Relaxed point defects in HgGa4As4S (R3m)

Each is one defect in a periodic cell, named by the atoms that it adds and removes. Nearby atoms may have rearranged, and its site needn't be the most stable one. Unless it was free, the lattice is the bulk crystal's, which may come from another functional.

Zn in place of one Ga atom (As28Ga27Hg7S7Zn, charge -1), loosely relaxed in r2SCAN:
70
Lattice="-8.0478 -6.9696 0 2.012 -10.4544 0 0 -2.3232 16.6115" pbc="T T T"
Hg -4.062 -13.883 0.012
Hg -6.042 -10.454 0.007
Hg 0.045 -6.928 0.013
As -6.047 -17.413 2.551
As -4.029 -13.935 2.565
As -6.048 -10.438 2.563
As -2.027 -10.45 2.553
As -4.035 -6.96 2.552
As -0.015 -6.964 2.566
As -2.02 -3.476 2.553
Ga -6.034 -15.101 3.356
Ga -4.029 -11.618 3.355
Ga 0.001 -11.612 3.35
Ga -6.036 -8.125 3.356
Ga -2.015 -8.135 3.351
Ga -4.017 -4.646 3.356
Ga 0.002 -4.646 3.356
As -6.044 -15.095 5.819
As -4.033 -11.607 5.819
As -0.007 -11.603 5.812
As -6.045 -8.117 5.818
As -2.023 -8.125 5.815
As -4.029 -4.639 5.818
As -0.006 -4.642 5.818
Ga -4.019 -16.258 6.643
Ga -6.031 -12.778 6.643
Ga -2.007 -12.774 6.628
Ga -4.024 -9.29 6.636
Ga 0.001 -9.288 6.64
Ga -2.007 -5.809 6.634
Ga 0.003 -2.322 6.626
As -4.038 -16.258 9.093
As -6.038 -12.779 9.093
As -2.012 -12.77 9.079
As -4.031 -9.287 9.089
As -0.001 -9.285 9.091
As -2.021 -5.805 9.084
As 0.001 -2.322 9.077
Ga -6.035 -17.44 9.928
Ga -4.004 -13.938 9.922
Ga -6.03 -10.463 9.909
Ga -2.002 -10.453 9.905
Ga -4.026 -6.968 9.906
Ga 0 -6.965 9.924
Ga -2.003 -3.487 9.897
As -2.013 -3.487 12.349
As -6.039 -17.409 12.363
As -4.042 -13.942 12.357
As -6.026 -10.463 12.361
As -2.003 -10.439 12.355
As -4.039 -6.962 12.358
As 0.016 -6.975 12.36
Ga -2.022 -15.079 13.123
Ga -3.991 -11.641 13.122
Ga 0.031 -11.619 13.12
Ga -6.055 -8.139 13.125
Ga -1.994 -8.104 13.12
Ga 0.005 -4.669 13.119
Zn -6.025 -15.118 13.165
S -2.009 -15.092 15.425
S -4.026 -11.599 15.423
S -0.009 -11.592 15.421
S -6.035 -8.103 15.425
S -2.009 -8.124 15.422
S -0.001 -4.62 15.421
S -6.039 -15.077 15.465
Hg -6.036 -19.71 16.602
Hg -2.01 -12.766 16.606
Hg -4.026 -9.277 16.606
Hg -2.005 -5.808 16.605

Zn in place of one Ga atom (As28Ga27Hg7S7Zn, charge +1), loosely relaxed in r2SCAN:
70
Lattice="-8.0478 -6.9696 0 2.012 -10.4544 0 0 -2.3232 16.6115" pbc="T T T"
Hg -0.01 -7.203 0.004
Hg -2.053 -3.588 0.037
Hg -0.024 -0.098 0.027
Hg -2.098 -10.758 0.118
Hg -6.044 -10.095 0.113
Hg -3.809 -7.136 0.057
As -4.062 -13.892 2.506
As 0.013 -6.914 2.543
As -6.036 -17.386 2.576
As -6.043 -10.403 2.615
As -2.015 -10.42 2.615
As -4.023 -6.944 2.588
As -2.041 -3.44 2.572
Ga -4.048 -4.61 3.337
Ga -6.031 -15.067 3.361
Ga -4.014 -11.587 3.362
Ga 0.021 -11.581 3.379
Ga -6.035 -8.082 3.413
Ga -1.99 -8.084 3.365
Ga -0.021 -4.59 3.363
As -6.048 -15.041 5.82
As -4.037 -11.568 5.815
As 0.006 -11.552 5.832
As -1.999 -8.071 5.825
As -4.053 -4.58 5.8
As -0.016 -4.575 5.835
As -6.038 -8.066 5.866
Ga -4.031 -16.2 6.646
Ga -6.041 -12.722 6.621
Ga -1.999 -12.718 6.603
Ga -4.004 -9.246 6.62
Ga -2.03 -5.745 6.605
Ga 0.019 -9.245 6.65
Ga 0.002 -2.243 6.686
As -1.992 -12.684 9.045
As -3.998 -16.157 9.113
As -6.05 -12.701 9.065
As -4.015 -9.228 9.081
As -0.024 -9.185 9.117
As -2.059 -5.707 9.052
As -0.001 -2.198 9.193
Ga -3.982 -13.821 9.85
Ga -0.042 -6.848 9.846
Ga -6.023 -17.235 9.948
Ga -6.014 -10.395 9.89
Ga -2.002 -10.4 9.908
Ga -4.013 -6.924 9.911
Ga -2.022 -3.412 9.904
As -3.934 -13.863 12.267
As -6.023 -10.472 12.339
As -0.091 -6.879 12.265
As -0.023 -13.933 12.356
As -1.993 -10.42 12.366
As -4.037 -6.976 12.369
As -6.047 -17.483 12.738
Zn -6.036 -14.67 12.925
Ga -2.021 -15.112 13.126
Ga -3.987 -11.606 13.111
Ga -1.995 -8.111 13.128
Ga -0.006 -4.62 13.104
Ga -0.086 -11.689 13.248
Ga -5.957 -8.224 13.234
S -6.037 -16.107 14.65
S -2.084 -15.249 15.411
S -3.985 -11.753 15.411
S -1.919 -8.183 15.421
S -0.037 -4.748 15.399
S -0.12 -11.843 15.516
S -5.922 -8.401 15.5
Hg -4.063 -16.539 16.58

One Hg vacancy (As28Ga28Hg6S7), relaxed in r2SCAN:
69
Lattice="8.0478 6.9696 0 -10.0598 3.4848 0 -20.1195 4.6464 16.6115" pbc="T T T"
As -10.052 3.488 2.299
As -6.049 3.479 2.529
As -1.996 3.477 2.529
As -8.065 6.959 2.528
As -4.021 6.989 2.53
As 0.004 6.992 2.528
As 4.047 6.958 2.528
Ga -4.018 2.323 3.315
Ga -8.127 2.379 3.31
Ga -10.06 5.713 3.309
Ga -6.035 5.812 3.316
Ga -2.007 5.816 3.317
Ga -8.043 9.297 3.308
Ga -3.924 9.348 3.307
As -8.053 2.325 5.796
As -14.085 5.807 5.794
As -10.06 5.802 5.795
As -6.037 5.808 5.795
As -12.073 9.292 5.796
As -8.049 9.291 5.788
As -4.018 9.296 5.796
Ga -12.068 4.648 6.623
Ga -8.049 4.646 6.621
Ga -14.084 8.133 6.622
Ga -10.06 8.13 6.614
Ga -6.031 8.136 6.612
Ga -2.01 8.136 6.624
Ga -8.048 11.618 6.615
As -16.096 4.644 9.083
As -12.072 4.649 9.09
As -18.106 8.13 9.088
As -14.087 8.131 9.086
As -10.06 8.129 9.082
As -6.034 8.133 9.082
As -12.072 11.614 9.091
Ga -20.118 6.973 9.919
Ga -16.095 6.967 9.92
Ga -12.072 6.977 9.922
Ga -8.046 6.973 9.913
Ga -14.085 10.455 9.922
Ga -10.056 10.454 9.92
Ga -6.032 10.456 9.92
As -24.14 6.969 12.376
As -20.119 6.962 12.373
As -16.097 6.967 12.377
As -12.072 6.974 12.378
As -18.106 10.455 12.369
As -14.077 10.459 12.375
As -10.067 10.457 12.374
Ga -18.099 5.814 13.235
Ga -14.081 5.81 13.2
Ga -20.119 9.29 13.188
Ga -16.088 9.298 13.19
Ga -12.069 9.291 13.238
Ga -18.11 12.785 13.19
Ga -14.086 12.783 13.235
S -21.944 5.686 15.475
S -18.318 5.694 15.473
S -24.152 9.286 15.473
S -20.141 9.314 15.46
S -16.118 9.261 15.462
S -18.083 12.771 15.462
S -22.133 12.999 15.478
Hg -22.141 7.962 16.572
Hg -18.147 7.983 16.571
Hg -26.311 8.204 16.571
Hg -24.008 11.686 16.571
Hg -20.233 11.706 16.571
Hg -15.962 11.652 16.57

One As vacancy (As27Ga28Hg7S7, atomic moments summing to 0.5 μB), relaxed in r2SCAN:
69
Lattice="-8.0478 -6.9696 0 2.012 -10.4544 0 0 -2.3232 16.6115" pbc="T T T"
As -4.027 -14.002 2.427
As -6.067 -10.481 2.443
As -2.12 -10.458 2.443
As -3.925 -6.925 2.445
As -0.03 -6.926 2.446
As -2.016 -3.444 2.451
Hg -6.027 -17.438 2.595
Ga -4.101 -11.667 3.29
Ga -5.82 -8.192 3.307
Ga -1.985 -8.147 3.31
Ga -4.014 -4.637 3.318
Ga -0.027 -4.587 3.329
Ga -6.079 -14.818 3.406
Ga -0.256 -11.655 3.371
As -6.041 -15.103 5.816
As -4.042 -11.626 5.762
As -0.01 -11.61 5.798
As -6.021 -8.133 5.766
As -2.02 -8.13 5.773
As -4.019 -4.635 5.777
As -0.015 -4.648 5.783
Ga -3.993 -16.274 6.602
Ga -6.04 -12.76 6.62
Ga -2.029 -12.785 6.613
Ga -4.006 -9.31 6.607
Ga -0.016 -9.29 6.619
Ga -2.012 -5.818 6.609
Ga 0.018 -2.328 6.596
As -4.028 -16.264 9.058
As -6.043 -12.771 9.069
As -2.015 -12.771 9.065
As -4.02 -9.297 9.065
As -0.006 -9.285 9.072
As -2.021 -5.81 9.065
As -0.003 -2.316 9.053
Ga -6.032 -17.428 9.89
Ga -4.017 -13.944 9.875
Ga -6.029 -10.451 9.885
Ga -1.998 -10.46 9.907
Ga -4.023 -6.98 9.894
Ga 0.004 -6.966 9.895
Ga -2.004 -3.492 9.884
As -6.034 -17.433 12.342
As -4.024 -13.941 12.325
As -6.039 -10.458 12.331
As 0.005 -6.962 12.346
As -2.008 -3.491 12.337
As -1.998 -10.459 12.362
As -4.032 -6.982 12.35
Ga -6.024 -15.114 13.126
Ga -2.001 -15.112 13.127
Ga -4.016 -11.621 13.129
Ga -1.995 -8.132 13.135
Ga 0.018 -11.635 13.192
Ga -6.03 -8.152 13.186
Ga 0.014 -4.653 13.184
S -6.041 -15.07 15.412
S -2.041 -15.14 15.415
S -3.985 -11.606 15.415
S -6.252 -8.293 15.44
S -1.982 -8.123 15.425
S 0.01 -4.395 15.436
S 0.22 -11.768 15.455
Hg -4.059 -16.438 16.434
Hg -6.132 -12.683 16.463
Hg -1.88 -12.744 16.471
Hg 0.028 -9.472 16.465
Hg -4.131 -9.195 16.475
Hg -1.861 -5.731 16.464

Ga in place of one Hg atom (As28Ga29Hg6S7, charge -1), loosely relaxed in r2SCAN:
70
Lattice="-8.0478 -6.9696 0 2.012 -10.4544 0 0 -2.3232 16.6115" pbc="T T T"
Hg -3.985 -13.895 0.031
Hg -1.998 -10.486 0.032
Hg -3.996 -6.97 0.026
Hg -0.011 -6.882 0.032
Hg -1.844 -3.335 0.012
Ga -6.05 -16.028 0.189
As -6.029 -17.513 2.41
As -6.038 -10.484 2.548
As -4.034 -13.966 2.593
As -2 -10.501 2.58
As -4.043 -7.004 2.576
As -0.009 -6.996 2.599
As -2.014 -3.519 2.565
Ga -6.032 -15.235 3.34
Ga -4.02 -11.645 3.359
Ga 0.062 -11.646 3.357
Ga -6.074 -8.167 3.361
Ga -2.017 -8.172 3.351
Ga -4.016 -4.683 3.358
Ga 0.013 -4.674 3.362
As -6.048 -15.136 5.808
As -4.031 -11.631 5.827
As -0.004 -11.641 5.821
As -6.043 -8.157 5.828
As -2.014 -8.156 5.818
As -4.025 -4.665 5.828
As 0.002 -4.664 5.825
Ga -4.022 -16.289 6.627
Ga -6.029 -12.819 6.616
Ga -2.006 -12.8 6.636
Ga -4.021 -9.312 6.638
Ga 0.003 -9.325 6.639
Ga -2 -5.836 6.625
Ga 0.004 -2.347 6.645
As -4.029 -16.268 9.084
As -6.043 -12.799 9.076
As -2.019 -12.785 9.092
As -4.04 -9.301 9.089
As -0.005 -9.299 9.099
As -2.01 -5.822 9.079
As -0.004 -2.331 9.1
Ga -6.029 -17.435 9.914
Ga -4.018 -13.953 9.906
Ga -6.035 -10.487 9.899
Ga -2.018 -10.458 9.901
Ga -4.017 -6.978 9.895
Ga 0.007 -6.981 9.921
Ga -2.008 -3.508 9.896
As -6.051 -10.486 12.343
As -2.027 -10.467 12.347
As -4.023 -6.986 12.342
As -2.019 -3.522 12.34
As -6.047 -17.437 12.365
As -4.037 -13.952 12.357
As -0.01 -6.972 12.382
Ga -2.015 -15.123 13.143
Ga -0.018 -11.655 13.126
Ga -6.022 -8.166 13.127
Ga -6.039 -15.115 13.18
Ga -4.026 -11.631 13.164
Ga -2.009 -8.151 13.169
Ga 0 -4.66 13.219
S -1.994 -15.126 15.428
S -4.009 -11.628 15.446
S -0.055 -11.633 15.385
S -5.992 -8.171 15.389
S -6.033 -14.998 15.451
S -2.01 -8.06 15.453
S -0.009 -4.351 15.461
Hg -6.182 -12.589 16.608

Hg in place of one Ga atom (As28Ga27Hg8S7, charge +1), loosely relaxed in r2SCAN:
70
Lattice="-8.0478 -6.9696 0 2.012 -10.4544 0 0 -2.3232 16.6115" pbc="T T T"
Hg -4.007 -13.954 0.017
Hg -2.027 -10.503 0.037
Hg -6.018 -10.41 0.026
Hg -8.027 -6.965 0.017
Hg -3.951 -6.991 0.014
Hg 0.041 -6.992 0.007
Hg -1.979 -3.492 0.001
As -0.017 -6.971 2.549
As -2.017 -3.477 2.544
As -6.054 -17.42 2.562
As -4.038 -13.939 2.561
As -2.038 -10.451 2.572
As -6.048 -10.443 2.563
As -4.038 -6.962 2.552
Ga -0.014 -11.615 3.349
Ga -6.045 -8.126 3.349
Ga -2.029 -8.123 3.344
Ga -0.004 -4.653 3.333
Ga -4.02 -4.641 3.335
Ga -6.048 -15.101 3.352
Ga -4.04 -11.622 3.355
As -6.046 -15.104 5.806
As -4.04 -11.612 5.81
As -0.012 -11.598 5.803
As -6.051 -8.124 5.802
As -2.042 -8.112 5.788
As -0.002 -4.664 5.78
As -4.014 -4.621 5.784
Ga -4.006 -16.247 6.595
Ga -6.04 -12.782 6.622
Ga -2.02 -12.765 6.619
Ga -4.039 -9.287 6.616
Ga -0.038 -9.262 6.609
Ga -2.016 -5.793 6.616
Ga -0.016 -2.339 6.589
As -3.897 -16.211 9.012
As -0.102 -9.237 9.026
As 0.009 -2.434 9.005
As -6.03 -12.806 9.072
As -2.013 -12.751 9.07
As -4.062 -9.284 9.066
As -1.988 -5.774 9.068
Hg -6.044 -17.404 9.937
Ga -4.016 -13.936 9.908
Ga -6.051 -10.472 9.901
Ga -2.057 -10.414 9.897
Ga -3.994 -6.953 9.896
Ga -0.012 -6.948 9.907
Ga -2.029 -3.448 9.908
As -6.036 -10.436 12.349
As -2.003 -10.448 12.344
As -4.021 -6.963 12.347
As -4.024 -13.934 12.354
As 0.011 -6.969 12.352
As -2.008 -3.468 12.351
As -6.03 -17.418 12.504
Ga -2.005 -15.094 13.148
Ga -4.021 -11.603 13.142
Ga -2.008 -8.124 13.145
Ga 0.006 -4.64 13.141
Ga -6.029 -15.09 13.206
Ga -0.004 -11.608 13.203
Ga -6.029 -8.119 13.201
S -2.003 -15.116 15.426
S -4.008 -11.617 15.421
S -1.98 -8.127 15.422
S 0.009 -4.63 15.42
S -6.02 -15.058 15.481
S -0.029 -11.642 15.478
S -5.99 -8.152 15.477

Hg in place of one Ga atom (As28Ga27Hg8S7, atomic moments summing to 0.6 μB), relaxed in r2SCAN:
70
Lattice="-8.0478 -6.9696 0 2.012 -10.4544 0 0 -2.3232 16.6115" pbc="T T T"
Hg -6.032 -17.422 0.022
Hg -4.026 -13.952 0.022
Hg -2.044 -10.501 0.042
Hg -6.032 -10.411 0.036
Hg -3.975 -6.992 0.024
Hg 0.018 -6.989 0.009
Hg -1.997 -3.488 0.006
As -6.049 -17.42 2.568
As -4.033 -13.938 2.568
As -2.033 -10.455 2.58
As -6.047 -10.444 2.574
As -4.035 -6.962 2.563
As -0.012 -6.974 2.556
As -2.013 -3.478 2.552
Ga -2.022 -8.128 3.347
Ga 0.002 -4.661 3.343
Ga -4.012 -4.641 3.345
Ga -6.036 -15.105 3.358
Ga -4.033 -11.625 3.362
Ga -0.003 -11.618 3.357
Ga -6.038 -8.129 3.36
As -6.044 -15.104 5.813
As -4.035 -11.615 5.818
As -0.005 -11.603 5.813
As -6.051 -8.126 5.813
As -2.041 -8.121 5.793
As 0 -4.671 5.792
As -4.011 -4.626 5.795
Ga -3.998 -16.251 6.602
Ga -6.03 -12.79 6.631
Ga -2.009 -12.77 6.624
Ga -4.034 -9.294 6.622
Ga -0.029 -9.271 6.61
Ga -2.009 -5.808 6.62
Ga -0.006 -2.354 6.598
As -3.903 -16.208 9.021
As -0.104 -9.235 9.029
As 0.002 -2.444 9.018
As -6.025 -12.812 9.082
As -2.005 -12.749 9.077
As -4.063 -9.291 9.074
As -1.995 -5.789 9.075
Hg -6.039 -17.414 9.93
Ga -3.995 -13.939 9.898
Ga -6.048 -10.485 9.891
Ga -2.044 -10.42 9.89
Ga -3.996 -6.964 9.885
Ga -0.004 -6.961 9.898
Ga -2.023 -3.473 9.9
As -2.004 -10.453 12.346
As -6.031 -10.447 12.347
As -4.028 -6.974 12.345
As -4.027 -13.946 12.351
As 0.011 -6.975 12.352
As -2.009 -3.477 12.354
As -6.035 -17.427 12.51
Ga -2.002 -15.106 13.14
Ga -4.012 -11.62 13.135
Ga -2.005 -8.13 13.139
Ga 0.014 -4.65 13.137
Ga -6.027 -15.106 13.201
Ga 0.001 -11.619 13.2
Ga -6.03 -8.135 13.196
S -2.014 -15.118 15.425
S -4.017 -11.619 15.422
S -1.994 -8.128 15.424
S 0.002 -4.633 15.422
S -6.031 -15.058 15.484
S -0.04 -11.646 15.482
S -6.001 -8.153 15.479

As in place of one S atom (As29Ga28Hg7S6, charge +1), relaxed in r2SCAN:
70
Lattice="-8.0478 -6.9696 0 2.012 -10.4544 0 0 -2.3232 16.6115" pbc="T T T"
Hg -2.113 -3.455 0.048
Hg -4.105 -7.242 0.061
Hg -2.305 -10.611 0.183
Hg -6.326 -10.321 0.155
Hg -0.589 -6.528 0.37
As -6.031 -17.434 2.528
As -3.98 -13.952 2.505
As -4.028 -7.003 2.587
As -1.996 -3.504 2.584
As -6.021 -10.509 2.652
As -2 -10.448 2.663
As -0.022 -6.984 2.741
Ga -5.959 -15.123 3.34
Ga -3.979 -11.692 3.414
Ga 0.041 -11.641 3.362
Ga -6.036 -8.151 3.376
Ga -4.009 -4.664 3.35
Ga -2.04 -8.135 3.475
Ga 0.002 -4.659 3.459
As -6.033 -15.106 5.8
As 0.01 -11.614 5.815
As -6.041 -8.135 5.828
As -4.007 -4.65 5.801
As -4.019 -11.626 5.858
As -2.037 -8.131 5.901
As -0.001 -4.648 5.879
Ga -3.997 -16.256 6.588
Ga -6.02 -12.8 6.634
Ga -1.982 -12.797 6.627
Ga 0.011 -9.297 6.617
Ga 0.009 -2.331 6.628
Ga -4.032 -9.309 6.666
Ga -2.008 -5.8 6.672
As -3.986 -16.248 9.022
As -6.024 -12.786 9.08
As -1.996 -12.778 9.085
As -4.01 -9.297 9.109
As 0.013 -9.293 9.065
As -2.006 -5.774 9.116
As 0.029 -2.337 9.06
Ga -5.979 -17.434 9.748
Ga -4.002 -13.952 9.868
Ga -6.005 -10.472 9.884
Ga -1.979 -10.469 9.894
Ga -4.001 -6.966 9.867
Ga 0.013 -6.972 9.864
Ga -1.978 -3.447 9.919
As -5.906 -17.437 12.156
As -4.003 -13.963 12.331
As -5.984 -10.459 12.338
As 0.037 -6.97 12.314
As -3.966 -6.94 12.317
As 0.055 -13.876 12.402
As -1.965 -10.468 12.365
Ga -6.005 -15.187 13.037
Ga -1.959 -15.077 13.125
Ga -3.981 -11.656 13.112
Ga 0.167 -11.494 13.078
Ga -5.949 -8.137 13.111
Ga -1.961 -8.135 13.098
Ga 0.058 -4.656 13.108
S 0.547 -10.872 15.317
As -6.417 -15.713 15.383
S -2.043 -15.055 15.426
S -4.146 -11.812 15.412
S -5.89 -8.169 15.391
S -2.277 -8.087 15.385
S -0.092 -4.595 15.41
Hg -4.181 -16.237 16.531
Hg -5.927 -19.626 16.581

One interstitial S atom (As28Ga28Hg7S8), loosely relaxed in r2SCAN:
71
Lattice="-8.0478 -6.9696 0 2.012 -10.4544 0 0 -2.3232 16.6115" pbc="T T T"
Hg -4.074 -13.939 0.015
Hg -6.201 -10.504 0.032
Hg -1.798 -10.62 0.052
Hg -2.141 -3.729 0.08
S -4.396 -6.009 1.164
As 0.016 -6.899 2.543
As -6.026 -17.362 2.556
As -4.016 -13.862 2.589
As -6.034 -10.382 2.576
As -2.013 -10.396 2.575
As -2.015 -3.428 2.61
As -4.023 -6.878 3.139
Ga -6.013 -15.045 3.353
Ga -4.022 -11.562 3.376
Ga 0.022 -11.555 3.364
Ga -1.913 -8.098 3.412
Ga 0.013 -4.588 3.371
Ga -6.101 -8.116 3.489
Ga -4.005 -4.456 3.605
As -6.057 -15.043 5.81
As -0.01 -11.551 5.831
As -4.033 -11.544 5.837
As -0.017 -4.605 5.825
As -6.099 -8.109 5.919
As -2.013 -8.083 5.867
As -4.047 -4.511 6.008
Ga -4.053 -16.216 6.639
Ga -6.033 -12.729 6.613
Ga -2.01 -12.654 6.72
Ga -4.032 -9.244 6.66
Ga 0.008 -9.244 6.651
Ga -2.011 -5.755 6.659
Ga -0.048 -2.305 6.679
As -4.059 -16.239 9.07
As -6.044 -12.738 9.056
As -2.027 -12.711 9.143
As -4.047 -9.257 9.104
As -0.022 -9.24 9.086
As -2.027 -5.764 9.098
As -0.041 -2.294 9.111
Ga -4.034 -13.93 9.847
Ga -6.069 -17.387 9.87
Ga -6.057 -10.434 9.884
Ga -2.017 -10.403 9.915
Ga -4.036 -6.931 9.866
Ga 0.008 -6.92 9.869
Ga -2.027 -3.459 9.919
As -6.097 -17.392 12.3
As -4.045 -13.972 12.277
As -6.067 -10.43 12.328
As -2.026 -10.423 12.346
As -4.041 -6.945 12.303
As 0.009 -6.922 12.308
As -0.017 -13.925 12.366
Ga -4.038 -11.651 12.987
Ga -6.086 -8.085 13.042
Ga -6.053 -15.095 13.122
Ga -2.015 -15.101 13.129
Ga -0.019 -11.608 13.145
Ga -1.988 -8.087 13.065
Ga -0.003 -4.633 13.167
S -4.007 -12.095 15.237
S -1.994 -8.191 15.315
S -6.059 -8.086 15.274
S -2.008 -15.175 15.418
S -6.079 -15.126 15.408
S 0.042 -11.64 15.428
S -0.093 -4.675 15.451
Hg -3.957 -9.93 16.111
Hg -7.873 -9.306 16.601
Hg -0.043 -9.332 16.602

One S vacancy (As28Ga28Hg7S6), relaxed in r2SCAN:
69
Lattice="-8.0478 -6.9696 0 2.012 -10.4544 0 0 -2.3232 16.6115" pbc="T T T"
Hg -2.078 -10.294 0.015
Hg -4.102 -7.111 0.004
Hg -1.905 -3.443 0.011
Hg -0.012 -0.119 0.018
Hg -3.815 -13.983 0.09
Hg -0.002 -6.907 0.064
As -6.05 -10.515 2.22
As -6.05 -17.449 2.567
As -4.036 -13.921 2.617
As -2.033 -10.451 2.566
As -4.048 -6.988 2.559
As 0.01 -6.952 2.617
As -2.006 -3.507 2.571
Ga -4.107 -11.554 3.317
Ga -6.042 -8.256 3.258
Ga 0.093 -4.598 3.344
Ga -6.028 -15.138 3.362
Ga -0.017 -11.637 3.353
Ga -2.015 -8.141 3.357
Ga -4.01 -4.669 3.357
As -6.046 -15.092 5.828
As -4.045 -11.591 5.796
As -0.011 -11.606 5.826
As -6.049 -8.146 5.768
As -2.017 -8.11 5.828
As -4.034 -4.637 5.827
As 0.004 -4.615 5.818
Ga -4.025 -16.279 6.61
Ga -6.034 -12.762 6.632
Ga -2.024 -12.766 6.624
Ga -4.03 -9.283 6.625
Ga 0 -9.289 6.644
Ga -1.996 -5.789 6.63
Ga 0.007 -2.303 6.658
As -4.02 -16.241 9.086
As -2.026 -12.753 9.097
As -6.045 -12.742 9.096
As -4.029 -9.26 9.091
As -0.015 -9.257 9.111
As -2.013 -5.759 9.101
As 0.003 -2.259 9.131
Ga -4.035 -13.924 9.909
Ga -6.029 -10.423 9.917
Ga -2.017 -10.436 9.915
Ga -4.008 -6.943 9.911
Ga 0.012 -6.943 9.919
Ga -2 -3.441 9.917
Ga -6.031 -17.35 9.953
As -6.042 -17.313 12.448
As -4.024 -13.882 12.38
As -0.008 -13.876 12.383
As -6.042 -10.402 12.374
As -2.023 -10.413 12.378
As -4.019 -6.919 12.374
As -0.024 -6.907 12.392
Ga -2.008 -15.056 13.17
Ga -4.016 -11.573 13.199
Ga 0.007 -11.556 13.18
Ga -6.032 -8.081 13.163
Ga -2.009 -8.104 13.177
Ga -0.009 -4.59 13.192
Ga -6.038 -14.971 13.297
S -1.975 -15.019 15.457
S -4.214 -11.752 15.465
S 0.04 -11.541 15.472
S -2.035 -8.164 15.466
S -6.074 -8.08 15.453
S 0.153 -4.742 15.455
Hg -6.062 -13.976 15.907

One interstitial As atom (As29Ga28Hg7S7, atomic moments summing to 0.6 μB), loosely relaxed in r2SCAN:
71
Lattice="-8.0478 -6.9696 0 2.012 -10.4544 0 0 -2.3232 16.6115" pbc="T T T"
Hg 1.952 -10.386 0.018
Hg -1.722 -3.476 0.029
Hg -5.899 -10.252 0.057
Hg -0.294 -7.072 0.051
Hg -4.291 -6.626 0.093
As -2.908 -14.207 0.882
As -1.959 -10.514 2.539
As -5.992 -17.495 2.557
As -5.967 -10.522 2.588
As -3.972 -7.032 2.609
As 0.051 -7.029 2.567
As -1.947 -3.57 2.599
As -3.9 -14.038 3.047
Ga -6.015 -15.211 3.404
Ga 0.05 -11.693 3.353
Ga -3.931 -11.629 3.448
Ga -5.973 -8.197 3.385
Ga -1.941 -8.214 3.36
Ga 0.075 -4.715 3.379
Ga -3.859 -4.795 3.612
As 0.039 -11.66 5.809
As -5.998 -8.172 5.837
As -1.969 -8.174 5.822
As 0.067 -4.705 5.83
As -6.015 -15.169 5.853
As -3.969 -11.626 5.885
As -3.919 -4.715 6.005
Ga -5.966 -12.84 6.626
Ga 0.03 -9.355 6.647
Ga 0.044 -2.377 6.611
Ga -3.977 -16.317 6.661
Ga -1.947 -12.809 6.669
Ga -3.968 -9.316 6.666
Ga -1.9 -5.883 6.685
As -3.997 -16.286 9.106
As -5.997 -12.823 9.068
As -1.978 -12.793 9.111
As -3.993 -9.305 9.1
As 0.01 -9.323 9.085
As -1.977 -5.835 9.099
As 0.047 -2.349 9.052
Ga -6.011 -17.458 9.861
Ga -3.976 -13.965 9.913
Ga -5.99 -10.506 9.856
Ga -1.983 -10.479 9.914
Ga -3.982 -6.995 9.906
Ga 0.024 -6.994 9.851
Ga -1.949 -3.503 9.859
As -6.025 -17.447 12.3
As -6.005 -10.509 12.295
As -4.01 -6.983 12.34
As -0.032 -6.966 12.268
As -1.967 -3.486 12.295
As -3.995 -13.96 12.37
As -1.997 -10.474 12.361
Ga -6.063 -15.103 12.99
Ga -6.017 -8.2 13.046
Ga -1.938 -15.111 13.11
Ga 0.031 -11.632 13.125
Ga -2 -8.152 13.14
Ga 0.032 -4.661 13.109
Ga -3.997 -11.644 13.167
S -6.65 -14.785 15.182
S -1.755 -15.046 15.344
S -6.198 -8.106 15.278
S -0.034 -11.607 15.411
S -2.132 -8.091 15.431
S 0.1 -4.549 15.397
S -3.969 -11.481 15.451
Hg -4.839 -15.802 16.254
Hg -2.086 -12.856 16.589

One Hg vacancy (As28Ga28Hg6S7, charge +2), loosely relaxed in r2SCAN:
69
Lattice="-8.0478 -6.9696 0 2.012 -10.4544 0 0 -2.3232 16.6115" pbc="T T T"
Hg -5.899 -10.439 0.018
Hg -4.057 -13.877 0.118
Hg -2.043 -10.613 0.116
Hg -3.925 -7.066 0.05
Hg 0.038 -6.885 0.092
Hg -2.095 -3.546 0.151
As -4.228 -14.166 2.63
As -6.056 -10.495 2.56
As -2.031 -10.519 2.641
As -0.028 -7.011 2.615
As -3.993 -6.804 2.57
As -1.926 -3.197 2.648
Ga -6.314 -15.571 3.398
Ga -4.087 -11.784 3.389
Ga 0.281 -11.119 3.391
Ga -2.069 -8.151 3.359
Ga -0.059 -4.631 3.403
Ga -4.001 -4.446 3.398
Ga -5.641 -8.303 3.521
As -6.082 -15.125 5.828
As -4.056 -11.629 5.831
As 0.003 -11.558 5.828
As -2.022 -8.135 5.826
As -4.02 -4.608 5.839
As -0.022 -4.646 5.843
As -6.061 -8.104 5.875
Ga -4.027 -16.208 6.623
Ga -6.055 -12.803 6.614
Ga -2 -12.744 6.617
Ga -4.002 -9.308 6.641
Ga -2.023 -5.824 6.638
Ga -0.038 -2.326 6.632
Ga -0.005 -9.288 6.717
As -4.028 -16.248 9.077
As -6.055 -12.785 9.07
As -2.023 -12.749 9.076
As -4.031 -9.291 9.095
As -0.027 -9.258 9.147
As -2.035 -5.802 9.094
As -0.009 -2.309 9.082
Ga -6.036 -10.469 9.841
Ga -6.037 -17.408 9.858
Ga -4.021 -13.929 9.864
Ga -2.007 -10.454 9.917
Ga -4.035 -6.974 9.892
Ga -0.007 -6.938 9.916
Ga -2.023 -3.479 9.854
As -6.046 -17.394 12.319
As -4.027 -13.933 12.332
As -6.014 -10.465 12.297
As -2.045 -3.496 12.317
As -1.997 -10.443 12.391
As -4.042 -6.984 12.366
As -0.01 -6.94 12.385
Ga -6.074 -8.162 13.041
Ga -6.027 -15.081 13.129
Ga -2.031 -15.123 13.131
Ga -3.997 -11.625 13.116
Ga 0.044 -11.647 13.08
Ga 0.011 -4.593 13.051
Ga -2.005 -8.119 13.152
S -2.05 -15.178 15.432
S -6.049 -15.067 15.43
S 0.196 -11.756 15.437
S -3.939 -11.616 15.422
S -6.233 -8.271 15.398
S 0.011 -4.419 15.406
S -1.999 -8.104 15.458
As -8.025 -9.308 16.322
